Relaxed structures: BaLa on amorphous HfO2

The learned potential PET-MAD made the oxide and the electrode by melting and quenching. DFT then relaxed the atoms toward forces of 0.1 eV/Å.

A periodic stack of oxide and electrode (Ba12Hf42La12O84), relaxed in r2SCAN:
150
Lattice="10.5 0 0 0 10.5 0 0 0 25.7077" pbc="T T T"
Hf 4.358 5.262 0.179
O 10.376 9.527 0.189
Hf 5.356 10.311 0.206
O 8.719 2.46 0.305
O 7.317 9.238 0.639
Hf 7.2 6.611 0.709
O 1.266 1.896 0.999
O 0.39 7.299 1.2
O 3.633 3.872 1.524
O 5.971 5.202 1.49
O 0.664 4.324 1.648
O 4.651 9.152 1.631
O 3.507 6.443 1.698
O 1.948 9.695 1.779
O 9.021 0.209 2.038
O 6.22 0.794 2.031
O 8.704 5.952 2.088
Hf 0.067 9.103 2.259
Hf 2.114 3.022 2.471
Hf 0.116 5.945 2.635
O 6.677 7.473 2.567
Hf 3.308 8.24 2.724
Hf 7.195 9.437 2.704
Hf 4.579 5.154 3.117
O 3.145 1.4 3.274
O 8.958 8.297 3.25
Hf 5.114 1.241 3.591
O 1.241 7.542 3.583
Hf 9.244 1.382 3.717
O 5.293 3.233 3.703
O 0.563 2.449 3.873
O 2.736 4.457 3.938
Hf 7.928 6.631 3.985
O 5.621 9.77 4.049
O 4.253 6.967 4.075
O 0.164 10.314 4.058
O 8.165 2.975 4.194
O 6.356 5.408 4.467
O 9.641 5.467 4.451
O 2.827 9.4 4.486
O 8.072 10.43 4.574
Hf 1.868 0.743 4.804
Hf 6.439 3.486 5.426
O 5.938 1.442 5.543
O 7.027 7.759 5.479
Hf 9.712 3.703 5.611
Hf 1.677 8.075 5.644
O 9.754 1.613 5.931
Hf 6.363 9.81 5.946
O 2.626 2.197 5.961
Hf 2.711 4.242 6.039
Hf 5.144 6.75 5.957
O 10.211 8.053 6.068
Hf 9.682 9.988 6.113
O 2.701 6.44 6.176
O 4.811 4.529 6.283
O 1.303 10.112 6.42
O 8.052 3.946 6.648
O 0.781 4.328 6.651
O 4.9 8.627 6.698
O 7.973 9.829 7.177
Ba 8.534 7.245 8.19
Ba 2.104 1.214 8.408
Ba 8.076 1.725 8.469
La 4.841 4.88 8.842
La 1.602 5.593 8.837
La 4.704 8.063 9.066
La 1.678 8.454 10.684
La 9.852 10.347 11.684
La 0.171 2.991 11.842
Ba 6.892 3.601 11.818
Ba 3.826 0.903 12.022
La 9.948 6.374 12.206
Ba 3.31 5.575 12.953
Ba 6.557 8.236 13.127
La 8.274 1.409 14.542
La 8.54 4.512 14.808
Ba 1.19 9.141 14.785
La 1.186 2.767 15.042
Ba 4.886 1.542 15.93
La 0.896 5.478 16.937
Ba 8.236 8.326 17.181
La 9.359 2.003 17.397
Ba 5.864 4.753 17.907
O 5.318 1.932 18.464
Ba 3.62 8.584 18.458
O 8.589 10.436 18.933
O 6.269 8.809 19.011
Hf 6.582 0.265 19.109
O 0.251 1.724 19.328
O 0.453 5.004 19.253
O 7.781 6.551 19.32
O 3.469 3.974 19.639
O 4.947 6.546 19.623
Hf 1.505 3.284 19.702
Hf 10.345 10.322 19.898
O 4.623 0.028 20.211
Hf 4.609 2.275 20.239
Hf 9.542 6.137 20.192
O 1.725 9.58 20.426
O 2.662 1.714 20.495
O 5.813 3.975 20.642
Hf 6.504 7.517 20.578
O 9.923 8.308 20.731
O 6.671 1.436 20.815
O 8.962 4.447 21.117
Hf 4.269 5.354 21.131
Hf 7.483 3.255 21.446
O 2.453 6.122 21.352
Hf 3.13 0.05 21.565
O 7.114 9.284 21.614
O 9.894 0.587 21.69
O 1.022 3.491 21.708
Hf 1.385 7.832 21.723
O 8.048 6.84 21.924
O 0.055 6.18 22.128
O 5.18 6.838 22.222
O 3.245 8.668 22.225
O 4.677 1.343 22.541
O 3.608 3.939 22.523
Hf 8.907 8.601 22.62
Hf 6.539 0.295 22.843
Hf 0.328 1.934 22.799
O 7.126 4.439 23.046
O 7.608 2.027 23.062
Hf 1.726 5.082 23.078
O 2.133 0.949 23.206
O 0.366 8.83 23.186
Hf 8.909 5.476 23.364
O 9.67 3.486 23.69
Hf 4.057 7.728 23.821
O 8.23 10.048 23.826
Hf 3.649 2.462 23.919
O 5.288 9.483 24.032
O 3.254 5.84 24.336
O 9.025 7.37 24.309
O 1.811 3.287 24.378
O 10.495 1.2 24.695
Hf 7.188 3.205 24.723
O 0.359 5.48 24.682
Hf 0.617 7.577 24.841
O 5.144 3.515 24.902
O 2.471 8.718 24.98
O 6.664 1.13 25.079
O 5.516 6.891 25.239
O 7.989 5.072 25.279
O 3.676 0.938 25.474
Hf 1.739 0.108 25.575
Hf 8.699 0.376 25.628
Hf 0.088 3.316 25.591

A periodic stack of oxide and electrode (Ba12Hf42La12O84), relaxed in r2SCAN:
150
Lattice="10.5 0 0 0 10.5 0 0 0 26.3703" pbc="T T T"
O 6.953 9.01 0.023
Hf 7.597 0.442 0.217
O 4.643 1.488 0.276
Hf 5.425 3.424 0.25
O 9.519 7.966 0.295
O 7.229 2.352 0.712
Hf 2.869 7.72 0.808
O 1.16 5.874 0.978
O 3.987 9.496 1.075
O 9.454 10.378 1.069
O 9.69 3.447 1.676
O 7.046 6.989 1.719
Hf 5.661 8.532 1.72
O 2.358 1.04 1.756
Hf 0.278 1.518 1.813
O 4.101 3.324 1.861
O 6.258 4.391 1.911
O 6.45 10.46 2.027
O 4.177 6.949 2.141
O 1.678 8.525 2.231
Hf 10.114 8.556 2.229
Hf 4.296 1.246 2.343
Hf 7.75 3.18 2.592
Hf 0.285 4.946 2.612
O 9.586 6.568 2.63
Hf 4.47 5.06 2.916
O 0.392 0.065 3.254
O 8.771 1.525 3.322
O 2.315 5.154 3.383
O 8.508 8.817 3.357
O 0.783 2.771 3.525
O 6.112 1.878 3.685
Hf 7.685 6.79 3.696
O 8.331 4.693 3.831
O 6.126 8.401 3.824
O 4.079 10.187 3.772
Hf 7.459 0.006 3.93
Hf 2.093 9.595 3.987
O 3.369 2.033 4.149
O 5.895 5.756 4.225
O 0.515 8.047 4.297
Hf 2.275 3.584 4.858
O 0.334 5.068 4.863
O 3.115 8.009 4.861
Hf 10.376 1.39 5.021
Hf 1.715 6.583 5.263
Hf 4.807 1.386 5.398
O 8.967 10.394 5.432
O 8.6 7.059 5.544
Hf 4.91 8.764 5.479
O 6.298 10.435 5.555
O 1.042 10.191 5.693
Hf 8.97 4.614 5.858
Hf 9.898 8.645 5.923
O 9.102 2.684 5.991
Hf 5.08 5.039 5.979
O 1.351 2.329 6.129
O 2.892 5.179 6.211
O 4.953 2.967 6.539
O 7.081 4.694 6.525
O 5.258 7.128 6.539
O 3.942 10.367 6.458
O 0.867 7.409 6.809
Ba 7.282 2.351 8.045
Ba 2.033 0.604 8.066
Ba 7.356 6.771 8.231
Ba 1.269 5.841 8.826
Ba 5.106 8.575 11.05
La 9.357 8.511 11.562
La 4.592 4.553 11.717
Ba 8.571 4.432 11.975
La 2.016 6.85 12.627
La 4.915 1.119 12.897
La 1.865 3.42 12.927
La 2.016 0.088 13.058
La 8.825 0.288 13.67
La 6.786 7.67 14.377
La 10.343 7.968 14.872
La 4.566 4.279 15.078
La 3.413 8.002 15.069
Ba 8.669 4.167 16.042
Ba 1.528 1.315 16.461
Ba 5.875 0.605 16.711
Ba 1.747 5.103 18.399
La 5.904 5.173 18.415
Ba 8.591 8.557 18.771
O 7.049 0.302 19.132
Ba 2.51 9.125 19.406
O 1.838 2.574 19.536
O 4.299 0.445 19.812
Hf 7.437 2.162 19.803
O 9.349 2.723 19.751
Hf 3.784 2.288 19.889
O 5.631 3.098 19.968
Hf 8.698 4.959 20.315
O 7.653 6.623 20.416
O 0.626 0.171 20.479
O 0.178 5.034 20.496
O 5.007 5.448 20.54
O 2.307 6.559 20.535
O 4.701 8.361 20.57
Hf 0.379 2.117 20.823
Hf 5.991 9.952 20.795
O 9.845 7.983 21.212
O 7.664 3.714 21.506
Hf 4.002 6.796 21.513
O 6.731 1.196 21.642
Hf 0.634 6.474 21.84
O 3.824 2.867 21.882
Hf 5.596 3.971 21.914
Hf 10.433 9.711 22.129
O 1.749 8.441 22.168
Hf 7.888 7.683 22.27
O 9.597 1.15 22.399
O 1.146 2.783 22.556
O 9.142 5.862 22.575
O 6.326 9.131 22.626
O 4.06 5.116 22.939
O 6.409 5.696 22.906
O 1.57 5.525 23.301
Hf 7.71 1.517 23.405
O 4.262 7.653 23.439
O 9.005 9.056 23.499
Hf 2.703 3.685 23.59
O 6.47 3.141 23.723
Hf 7.991 4.732 23.896
O 0.928 10.317 23.865
O 9.028 3.04 24.047
Hf 2.392 8.462 24.083
Hf 0.289 1.978 24.311
O 7.065 7.432 24.407
O 0.452 7.647 24.362
O 2.637 1.902 24.546
Hf 4.995 6.002 24.605
Hf 5.705 9.083 24.555
O 3.809 9.859 24.658
O 6.56 0.458 24.757
O 9.033 0.7 25.032
O 1.015 3.822 25.014
O 4.112 4.294 25.339
Hf 0.734 5.775 25.325
Hf 10.156 9.399 25.283
O 9.165 5.628 25.382
O 2.673 6.784 25.364
O 6.636 5.121 25.628
Hf 2.826 0.6 26.032
O 1.694 9.208 26.03
O 5.016 7.514 26.069
O 0.783 1.3 26.218
Hf 7.776 6.918 26.216

A periodic stack of oxide and electrode (Ba12Hf42La12O84), relaxed in r2SCAN:
150
Lattice="10.5 0 0 0 10.5 0 0 0 25.5841" pbc="T T T"
Hf 2.84 9.788 0.082
Hf 0.859 4.298 0.19
O 1.291 0.636 0.333
O 6.621 0.73 0.344
O 10.004 6.2 0.362
O 4.589 5.353 0.477
Hf 6.082 9.274 0.789
O 7.489 5.069 0.986
O 9.736 9.06 1.202
O 1.966 5.95 1.325
Hf 0.668 7.592 1.309
Hf 10.069 0.593 1.506
O 8.421 2.079 1.535
O 2.455 3.365 1.527
O 7.354 7.607 1.453
O 4.848 2.538 1.629
O 4.106 10.455 1.635
Hf 5.809 6.092 1.92
O 2.097 8.946 1.899
O 10.378 4.066 1.974
O 4.924 7.953 2.073
Hf 6.376 1.415 2.328
Hf 8.485 4.051 2.46
O 6.972 9.951 2.578
O 0.986 1.403 2.762
Hf 3.172 1.708 2.754
Hf 2.424 4.849 3.023
Hf 8.554 8.606 2.988
O 4.348 5.403 3.173
O 10.402 7.481 3.237
Hf 3.6 9.009 3.295
O 9.511 10.37 3.381
O 6.94 5.435 3.482
O 7.128 2.762 3.646
O 4.994 0.996 3.78
O 3.305 3.211 4.128
O 2.634 0.152 4.162
O 2.737 7.421 4.214
O 9.104 4.493 4.329
Hf 0.534 0.61 4.6
O 1.199 5.124 4.579
O 8.035 7.82 4.698
Hf 5.345 4.527 4.817
Hf 0.834 7.259 5.21
O 4.639 9.033 5.193
O 9.472 1.913 5.274
Hf 7.963 5.826 5.385
O 1.38 2.205 5.579
O 0.425 9.309 5.624
Hf 4.935 0.544 5.714
Hf 7.556 2.649 5.67
Hf 0 3.787 5.722
O 5.926 6.305 5.734
O 5.286 2.79 5.904
Hf 4.131 7.208 6.047
O 3.754 5.077 6.076
O 9.846 6.348 6.249
O 6.811 0.761 6.317
Hf 2.992 3.147 6.378
O 8.674 3.986 6.784
O 2.174 7.361 6.775
Ba 8.318 9.278 6.882
O 3.543 1.2 7.007
O 1.343 4.082 7.263
Ba 1.962 9.729 7.943
Ba 9.539 5.142 8.886
Ba 2.66 5.671 8.903
Ba 5.288 1.667 9.173
La 5.531 8.347 10.098
La 6.244 5.228 10.607
La 8.324 8.82 11.078
La 8.018 1.693 11.638
Ba 1.685 1.638 12.347
Ba 1.916 7.887 12.576
La 4.56 4.298 12.894
La 5.311 10.438 13.166
La 5.95 7.241 13.555
Ba 9.305 4.955 13.723
La 9.036 9.876 14.31
La 6.392 2.677 14.403
Ba 2.377 6.617 16.6
Ba 5.702 9.516 16.786
Ba 2.948 2.364 16.864
La 1.045 9.82 16.859
La 5.723 5.232 16.996
La 9.131 6.555 17.498
Ba 8.853 2.222 17.774
O 0.906 6.283 18.816
O 4.336 4.402 18.864
O 4.087 1.158 19.089
O 6.824 6.281 19.09
O 0.636 10.056 19.144
O 9.304 4.497 19.222
O 1.036 2.511 19.394
O 9.172 7.997 19.483
O 5.955 9.295 19.478
O 6.818 2.813 19.623
Hf 0.78 4.479 19.695
Hf 0.724 8.079 19.669
Hf 4.002 9.743 19.784
Hf 4.767 2.793 20.067
Hf 7.563 4.733 20.198
O 9.083 1.182 20.325
Hf 4.213 6.101 20.278
Hf 7.268 7.972 20.292
O 2.927 7.965 20.462
Hf 0.571 0.976 20.656
O 2.568 5.085 20.841
O 2.405 10.469 21.127
O 5.534 4.626 21.205
Hf 7.504 1.725 21.375
O 8.304 6.257 21.365
O 5.61 7.204 21.354
O 5.548 1.359 21.5
O 3.445 2.693 21.637
O 0.238 4.602 21.625
O 0.638 7.659 21.746
O 7.718 3.577 22.005
O 7.373 9.013 22.081
O 4.416 9.536 22.156
O 1.02 2.222 22.275
Hf 2.362 8.598 22.421
Hf 3.817 0.957 22.64
Hf 2.096 3.986 22.591
O 10.322 10.458 22.557
Hf 9.885 6.127 22.674
O 3.618 7.245 23.143
O 7.757 1.038 23.249
Hf 6.311 4.695 23.198
Hf 5.614 8.211 23.185
Hf 8.732 9.624 23.492
O 3.978 4.569 23.64
O 2.279 10.299 23.675
O 8.433 5.251 23.84
O 1.233 5.472 23.897
O 9.398 7.748 23.86
Hf 0.588 1.322 24.068
O 6.235 6.477 24.119
O 4.123 1.466 24.49
O 1.972 2.915 24.491
O 6.303 3.284 24.558
O 7.188 8.773 24.713
O 9.89 2.871 24.867
Hf 3.086 6.172 24.919
Hf 7.889 2.067 24.987
O 4.614 8.952 24.96
O 9.363 0.41 25.052
O 1.921 8.011 25.117
Hf 8.17 6.693 25.239
Hf 3.933 3.331 25.432

A periodic stack of oxide and electrode (Ba12Hf42La12O84), relaxed in r2SCAN:
150
Lattice="10.5 0 0 0 10.5 0 0 0 25.8051" pbc="T T T"
O 9.92 0.488 0.128
Hf 5.718 4.545 0.178
O 1.999 3.314 0.254
O 4.935 0.561 0.361
Hf 3.655 7.145 0.461
Hf 7.554 7.295 0.535
O 9.427 6.179 0.862
O 7.409 0.048 1.113
Hf 3.639 2.122 1.055
O 9.237 3.1 1.13
O 5.653 7.853 1.099
O 0.826 9.047 1.146
O 1.934 0.943 1.186
O 1.847 6.65 1.429
O 3.46 8.974 1.399
O 4.277 5.468 1.603
O 6.996 5.51 1.744
Hf 7.512 2.037 1.878
Hf 5.38 9.733 1.872
Hf 9.431 9.672 1.852
O 5.507 3.096 1.972
Hf 9.174 4.864 2.321
O 8.165 8.201 2.43
Hf 2.149 9.956 2.715
O 4.012 0.676 2.769
O 9.161 0.901 2.828
Hf 2.34 5.242 2.838
O 3.018 3.199 2.896
O 0.484 4.221 2.934
O 7.876 3.584 3.258
Hf 5.639 5.024 3.28
O 0.281 9.278 3.534
O 6.571 1.331 3.725
O 5.868 9.074 3.758
O 8.998 6.111 3.92
O 1.513 0.977 4.096
O 3.845 5.824 4.128
O 3.017 8.78 4.127
Hf 4.427 2.168 4.224
Hf 1.266 3.014 4.44
O 1.193 6.374 4.421
Hf 7.753 7.782 4.427
O 6.264 6.451 4.524
Hf 10.061 0.327 4.722
O 5.744 3.651 4.805
O 8.378 9.692 4.949
O 9.785 2.293 5.092
Hf 7.75 2.908 5.196
Hf 4.467 7.694 5.204
Hf 1.477 8.222 5.387
Hf 6.432 10.433 5.351
O 3.046 2.992 5.532
O 4.624 0.735 5.577
Hf 9.984 5.809 5.697
Hf 2.519 5.335 5.853
O 0.748 4.2 6.078
O 8.73 7.307 6.202
O 6.183 8.581 6.184
O 8.435 4.432 6.255
O 0.499 9.887 6.264
O 7.457 1.365 6.401
O 4.318 6.298 6.776
O 1.007 6.823 6.839
Ba 2.703 0.735 7.216
Ba 6.669 6.012 7.536
Ba 9.014 9.223 7.997
Ba 9.927 3.158 8.191
La 2.897 7.321 8.39
Ba 3.297 3.763 10.788
La 0.874 0.487 11.067
La 5.273 10.26 11.103
Ba 10.442 6.321 11.387
La 5.734 7.057 11.735
Ba 7.532 3.146 11.927
La 8.59 9.311 12.984
La 2.261 9.098 13.055
La 0.385 2.199 13.584
La 4.234 1.857 13.698
La 5.227 8.894 14.339
Ba 8.319 5.848 15.1
Ba 2.76 5.532 15.219
La 7.928 1.091 15.738
La 2.287 1.139 16.187
La 0.548 9.051 16.595
O 7.618 1.707 17.857
Ba 5.598 3.652 17.97
Ba 9.88 3.537 18.072
Ba 6.869 8.16 18.168
O 0.691 9.102 19.042
Hf 1.109 0.487 19.568
O 4.526 8.427 19.739
O 7.655 3.632 19.846
O 6.091 5.964 19.766
O 2.079 6.119 19.805
Hf 7.614 1.52 19.85
Hf 0.254 7.302 19.924
O 9.671 1.228 20.002
O 5.526 1.642 20.06
Hf 4.194 6.496 20.107
O 3.827 4.26 20.306
O 8.731 7.696 20.303
O 6.963 9.973 20.257
O 3.009 0.815 20.46
Hf 7.852 5.432 20.707
O 10.077 5.439 20.726
Hf 1.825 4.304 20.762
Hf 4.781 10.095 20.81
Hf 4.64 2.802 21.478
O 0.812 0.22 21.611
O 0.941 7.828 21.648
Hf 7.772 8.788 21.711
O 0.335 3.172 21.781
O 7.857 1.788 21.888
O 4.179 6.743 22.109
Hf 9.877 1.496 22.219
O 7.176 6.885 22.2
O 3.227 9.382 22.239
O 5.812 9.095 22.406
O 4.66 0.98 22.509
O 1.839 5.398 22.543
Hf 2.475 0.807 22.573
O 2.886 2.98 22.582
O 8.322 4.446 22.595
O 5.748 3.785 22.678
Hf 10.194 5.115 22.857
Hf 2.373 7.6 22.946
O 8.911 9.921 22.914
Hf 7.296 2.844 23.571
Hf 5.687 7.068 23.575
O 0.9 1.247 23.947
O 9.995 6.661 23.992
O 9.11 2.084 24.127
O 6.702 0.878 24.159
Hf 5.03 10.207 24.171
Hf 2.672 4.334 24.349
O 0.489 4.096 24.387
O 1.281 8.655 24.355
O 3.118 0.342 24.49
O 4.181 8.236 24.502
O 4.455 5.66 24.706
O 6.816 8.707 24.685
O 2.164 6.37 24.836
Hf 8.252 10.285 24.784
O 6.87 5.997 24.95
O 4.282 3.243 25.262
Hf 1.385 10.314 25.377
Hf 0.082 2.555 25.581
O 7.043 3.11 25.625
Hf 0.39 7.227 25.684
O 9.099 8.591 25.801

A periodic stack of oxide and electrode (Ba12Hf42La12O84), relaxed in r2SCAN:
150
Lattice="10.5 0 0 0 10.5 0 0 0 25.4884" pbc="T T T"
Hf 1.352 0.973 0.032
Hf 7.184 6.734 0.107
Hf 4.766 9.909 0.11
Hf 6.183 3.688 0.176
Hf 2.416 4.202 0.361
O 9.963 1.686 0.649
Hf 0.153 8.228 0.673
Hf 7.99 0.762 0.844
O 0.298 4.353 0.827
O 7.825 4.911 0.801
O 6.012 1.848 1.053
O 1.399 9.803 1.145
O 1.843 2.261 1.647
O 1.726 7.354 1.555
O 9.142 9.485 1.603
O 6.507 10.009 1.577
O 4.24 8.979 1.878
O 2.662 5.051 2.049
O 5.771 4.297 2.14
O 7.114 7.108 2.074
Hf 10.249 2.909 2.323
O 9.947 7.008 2.272
O 8.056 2.262 2.567
Hf 2.508 8.781 2.8
O 4.273 0.96 2.904
Hf 7.531 5.179 2.862
Hf 5.726 2.455 2.994
Hf 1.01 5.821 2.968
O 9.402 4.516 3.105
Hf 8.592 8.234 3.191
Hf 5.601 9.857 3.396
Hf 2.573 1.943 3.539
O 1.236 3.652 3.716
O 1.835 10.469 3.704
O 10.061 1.518 3.814
O 1.866 7.349 4.106
O 4.147 3.099 4.202
O 6.446 1.089 4.36
O 8.085 6.455 4.361
O 7.2 9.095 4.35
O 6.864 3.809 4.494
O 9.996 8.869 4.61
O 4.165 8.957 4.553
Hf 8.277 2.067 4.665
O 0.328 5.666 5.078
Hf 0.384 0.16 5.162
O 1.763 1.815 5.47
Hf 4.902 4.301 5.691
O 9.381 3.388 5.822
O 5.29 6.226 5.795
Hf 1.143 3.825 5.864
Hf 8.881 5.394 5.911
O 8.903 0.55 5.958
Hf 0.837 7.535 6.024
O 2.944 4.436 6.261
Hf 4.522 7.933 6.262
Hf 8.155 9.134 6.531
O 9.202 7.37 6.605
O 1.168 9.536 6.58
O 2.691 7.41 6.837
O 6.196 8.976 6.879
Ba 3.906 1.133 7.001
O 5.369 3.19 7.163
Ba 9.356 2.305 8.303
Ba 2.516 5.604 8.812
La 1.838 9.332 8.91
La 9.18 6.655 9.05
La 6.194 9.313 9.346
Ba 6.098 3.729 9.495
La 9.096 9.527 10.168
La 2.107 2.36 10.709
La 3.773 9.23 11.246
La 1.182 6.959 12.136
La 5.209 6.384 12.179
Ba 9.121 3.234 12.721
La 5.116 1.096 12.79
La 1.316 0.15 13.193
La 2.912 3.844 13.228
Ba 7.962 8.761 13.588
La 3.068 8.367 14.347
Ba 6.597 4.587 15.735
Ba 10.292 6.052 15.944
Ba 3.411 1.834 16.979
Ba 5.984 9.255 17.183
Ba 3.596 6.004 17.683
Ba 9.947 0.97 17.837
O 0.85 5.826 18.248
O 7.131 4.812 18.288
O 0.277 9.313 19.011
O 7.467 1.555 19.116
O 9.697 3.349 19.106
Hf 7.379 6.695 19.14
O 2.108 1.255 19.229
O 4.837 1.897 19.19
O 2.894 3.925 19.297
O 5.455 7.106 19.252
Hf 0.938 4.22 19.524
O 2.66 7.777 19.472
Hf 7.805 3.445 19.612
Hf 0.65 7.363 19.572
O 7.324 9.294 19.551
O 4.418 9.74 19.816
O 9.145 7.386 19.955
Hf 2.23 9.824 20.016
Hf 6.014 0.531 20.195
Hf 3.363 2.279 20.492
Hf 9.087 9.409 20.591
O 7.636 5.371 20.725
O 10.044 0.677 20.839
Hf 4.301 7.824 20.826
O 0.978 5.757 20.881
O 1.192 3.222 21.335
O 0.821 8.673 21.312
O 7.334 3.037 21.554
O 4.938 1.448 21.712
O 7.389 0.127 21.815
O 2.397 0.573 21.793
O 5.087 5.972 22.092
Hf 0.555 1.519 22.244
O 2.883 7.057 22.336
O 3.414 3.459 22.368
O 5.327 8.597 22.353
O 8.908 8.603 22.414
Hf 2.069 5.037 22.528
Hf 6.782 4.957 22.469
Hf 1.998 9.034 22.954
O 9.425 2.264 23.146
Hf 7.437 1.722 23.171
Hf 7.054 9.101 23.249
Hf 9.524 6.828 23.326
O 7.351 6.985 23.31
O 0.336 5.16 23.501
Hf 4.245 2.047 23.598
O 5.982 3.219 23.586
O 8.445 4.904 23.672
O 0.8 0.097 23.784
Hf 4.413 6.931 23.819
O 5.714 0.527 24.053
O 0.651 7.887 24.119
O 1.321 2.805 24.355
O 2.923 5.557 24.386
O 3.482 8.689 24.428
O 8.079 10.472 24.486
Hf 9.768 3.648 24.623
O 5.663 5.604 24.839
O 3.319 0.773 24.987
O 5.953 8.322 24.955
O 7.893 2.588 25.086
O 9.047 7.285 25.197
O 4.117 3.273 25.331

A periodic stack of oxide and electrode (Ba12Hf42La12O84), relaxed in r2SCAN:
150
Lattice="10.5 0 0 0 10.5 0 0 0 25.3935" pbc="T T T"
O 3.782 4.085 0.142
O 9.813 0.378 0.158
Hf 8.572 5.652 0.172
Hf 3.003 2.099 0.317
O 1.646 6.14 0.335
Hf 6.444 3.111 0.508
Hf 5.649 0.02 0.715
O 8.334 3.757 1.035
Hf 5.979 7.184 0.975
O 4.459 8.856 1.031
O 1.729 8.607 1.062
O 7.173 9.063 1.121
O 4.875 1.923 1.214
O 4.093 6.413 1.382
O 9.812 8.29 1.521
O 2.409 0.657 1.633
O 10.071 5.533 1.593
Hf 0.4 10.127 1.715
Hf 0.036 3.537 1.766
O 7.666 6.442 1.872
O 2.231 3.187 2.009
O 5.749 4.272 2.122
Hf 0.873 7.032 2.138
O 0.029 1.642 2.424
Hf 3.756 4.654 2.392
O 5.614 0.02 2.771
O 8.934 10.185 2.846
O 7.223 2.191 2.856
Hf 8.167 8.3 2.906
O 5.876 7.809 3.074
Hf 4.211 9.069 3.219
Hf 7.396 4.306 3.331
O 1.91 5.572 3.376
Hf 2.22 1.565 3.489
O 2.447 7.992 3.5
O 1.107 10.235 3.639
Hf 8.929 1.39 3.848
O 9.282 3.541 3.758
O 3.86 2.951 3.915
O 9.977 7.575 3.999
Hf 5.611 1.651 4.111
O 4.535 5.628 4.076
O 3.73 0.328 4.326
O 7.679 5.979 4.421
Hf 0.679 4.26 4.6
O 6.24 3.613 4.844
O 1.106 2.389 4.946
O 7.569 8.538 4.87
O 7.281 0.979 5.127
Hf 2.931 6.698 5.051
Hf 5.996 6.982 5.172
O 4.387 8.372 5.205
Hf 0.614 9.153 5.272
O 9.677 0.295 5.458
O 2.443 4.774 5.719
Hf 4.373 3.978 5.833
Hf 9.011 6.796 5.834
O 10.059 5.134 6.073
O 1.357 7.353 6.078
O 4.721 1.833 6.18
Hf 7.945 9.944 6.361
O 1.992 10.005 6.407
O 4.656 6.004 6.451
Hf 4.07 10.374 6.506
O 9.589 8.587 6.669
O 7.247 6.902 6.804
O 5.974 9.938 6.916
Ba 0.465 1.562 7.472
La 1.457 5.206 7.951
La 6.343 1.755 8.163
Ba 1.082 8.637 8.71
Ba 5.729 6.447 8.831
La 3.337 2.44 9.21
La 8.132 0.077 10.419
La 9.673 3.097 10.521
La 4.236 10.494 10.729
La 0.768 0.645 11.62
La 9.594 6.77 11.747
La 1.714 4.218 11.906
Ba 5.986 3.475 12.255
La 6.604 8.444 12.629
Ba 2.864 7.757 13.425
La 9.259 8.697 14.121
Ba 9.114 1.974 14.344
Ba 2.953 1.592 14.826
La 7.616 5.916 14.85
Ba 0.616 5.46 16.097
Ba 6.059 9.374 16.768
Ba 4.729 4.946 17.411
Ba 8.098 2.79 17.973
Ba 0.027 9.55 18.217
O 10.405 6.885 18.334
Hf 8.315 6.681 18.496
O 7.077 4.986 18.648
O 7.944 8.66 18.564
O 2.202 0.482 18.695
Hf 1.394 2.354 18.885
O 5.439 10.017 19.288
O 1.62 4.369 19.379
O 10.072 2.02 19.567
Hf 3.777 0.38 19.961
Hf 0.753 6.208 20.036
O 4.829 4.31 20.067
O 6.876 7.039 20.153
O 2.937 2.325 20.257
O 9.327 5.581 20.286
Hf 7.05 9.191 20.348
O 9.072 10.156 20.442
Hf 6.581 5.085 20.626
O 2.842 6.357 20.575
Hf 3.057 4.239 20.925
O 7.876 3.417 20.991
O 0.578 7.93 20.999
O 2.982 9.43 21.087
Hf 8.806 1.538 21.218
O 6.929 0.736 21.392
O 5.413 8.508 21.747
O 4.363 0.95 21.942
Hf 3.625 7.6 21.934
O 0.89 5.05 21.961
Hf 9.316 4.657 22.085
O 5.133 5.929 22.135
O 8.082 8.473 22.082
Hf 10.03 9.18 22.064
O 0.837 0.33 22.348
O 7.604 5.626 22.494
O 9.859 2.759 22.58
O 3.119 3.842 22.931
Hf 2.851 0.069 22.951
Hf 6.643 7.397 22.977
O 8.871 0.445 23.137
Hf 6.009 1.031 23.188
O 2.954 6.272 23.579
O 2.961 8.738 23.597
O 5.825 3.056 23.796
Hf 4.743 4.878 23.912
O 10.038 8.63 23.942
Hf 0.025 1.442 23.976
Hf 1.454 4.918 24.002
O 6.493 9.649 24.01
O 9.886 5.225 24.058
O 4.331 0.654 24.487
O 1.88 0.932 24.482
O 5.099 7.121 24.452
O 7.763 7.383 24.75
Hf 8.445 9.47 24.778
O 1.011 3.182 25.061
O 7.05 1.248 25.227
O 6.493 5.131 25.175
Hf 3.067 7.58 25.306
